Relaxed crystal structures

CaMgSnS4 (Pnma), relaxed in r2SCAN+rVV10:
{"group": "Pbnm", "cell": {"a": 6.348, "b": 13.664, "c": 7.766}, "sites": [["Mg", "4a", 0, 0, 0], ["Ca", "4c", 1.0005, 0.2678, 0.25], ["Sn", "4c", 0.4154, 0.0816, 0.25], ["S", "4c", 0.7874, 0.0843, 0.25], ["S", "4c", 0.274, 0.4284, 0.25], ["S", "8d", 0.2406, 0.1561, 0.0082]]}

CaMgSnS4 (Pmc21), relaxed in r2SCAN+rVV10:
{"group": "Pmc2_1", "cell": {"a": 3.764, "b": 13.327, "c": 11.429}, "sites": [["Ca", "2a", 0, 0.4094, 0.756], ["Ca", "2b", 0.5, 0.0807, 0.2365], ["Mg", "2a", 0, 0.8458, 0.4179], ["Mg", "2a", 0, 0.3586, 0.4288], ["Sn", "2b", 0.5, 0.6477, 0.585], ["Sn", "2b", 0.5, 0.1361, 0.5542], ["S", "2a", 0, 0.9134, 0.2056], ["S", "2a", 0, 0.2217, 0.1259], ["S", "2a", 0, 0.5278, 0.5312], ["S", "2a", 0, 0.1729, 0.4005], ["S", "2b", 0.5, 0.5768, 0.7904], ["S", "2b", 0.5, 0.2849, 0.8791], ["S", "2b", 0.5, 0.9624, 0.475], ["S", "2b", 0.5, 0.3196, 0.5874]]}

CaMgSnS4 (P4122), relaxed in r2SCAN+rVV10:
{"group": "P4_122", "cell": {"a": 7.802, "c": 10.679}, "sites": [["Ca", "4a", 0, 0.2491, 0], ["Sn", "4b", 0.5, 0.2417, 0], ["Mg", "4c", 0.2561, 0.2561, 0.375], ["S", "8d", -0.0175, 0.2658, 0.2608], ["S", "8d", 0.5147, 0.2682, 0.2388]]}

CaMgSnS4 (P2/m), relaxed in r2SCAN+rVV10:
{"group": "P2/m", "cell": {"a": 6.414, "b": 3.752, "c": 6.878, "beta": 109.12}, "sites": [["Ca", "1a", 0, 0, 0], ["Mg", "1g", 0.5, 0, 0.5], ["Sn", "1f", 0, 0.5, 0.5], ["S", "2m", 0.2426, 0, 0.7215], ["S", "2n", 0.2528, 0.5, 0.2785]]}
